Relaxed surfaces of EuAgBi (P63/mmc)

Miller indices refer to the conventional cell with roughly a = 4.9 Å, c = 8.1 Å. A slab's termination, or an adsorbate's site, needn't be the most stable one. Unless it was free, the lattice is the bulk crystal's, which may come from another functional.

A (10-12) slab with N added as an adsorbate (6 Ag, 6 Bi, 6 Eu and 1 N atoms, net moment 41.2 μB), relaxed in RPBE with the first 10 atoms held:
19
Lattice="5.0024 0 0 0 12.1037 0 0 0 22.5183" pbc="T T F"
Bi 0 6.496 6.459
Ag 2.501 0.734 6.983
Eu 2.501 8.88 7.038
Eu 0 3.053 7.145
Bi 0 11.407 7.209
Ag 2.501 5.579 7.551
Bi 2.501 3.392 9.505
Ag 0 9.444 9.505
Eu 0 5.901 10.009
Eu 2.501 11.953 10.009
Bi 2.501 8.241 10.513
Ag 0 2.757 10.98
Bi 0 0.319 12.698
N 2.501 8.726 12.783
Eu 0 8.726 12.92
Eu 2.501 2.753 13.131
Ag 2.501 6.337 13.053
Ag 2.501 10.984 13.078
Bi 0 4.982 13.351

A (10-12) slab (6 Ag, 6 Bi and 6 Eu atoms, net moment 41.9 μB), relaxed in RPBE with the first 10 atoms held:
18
Lattice="5.0024 0 0 0 12.1037 0 0 0 22.5183" pbc="T T F"
Bi 0 6.496 6.459
Ag 2.501 0.734 6.983
Eu 2.501 8.88 7.038
Eu 0 3.053 7.145
Bi 0 11.407 7.209
Ag 2.501 5.579 7.551
Bi 2.501 3.392 9.505
Ag 0 9.444 9.505
Eu 0 5.901 10.009
Eu 2.501 11.953 10.009
Ag 0 2.269 10.729
Bi 2.501 8.544 10.7
Ag 2.501 6.145 12.414
Ag 2.501 10.943 12.933
Bi 0 0.33 12.996
Eu 2.501 2.845 13.026
Eu 0 8.644 12.976
Bi 0 5.229 13.551
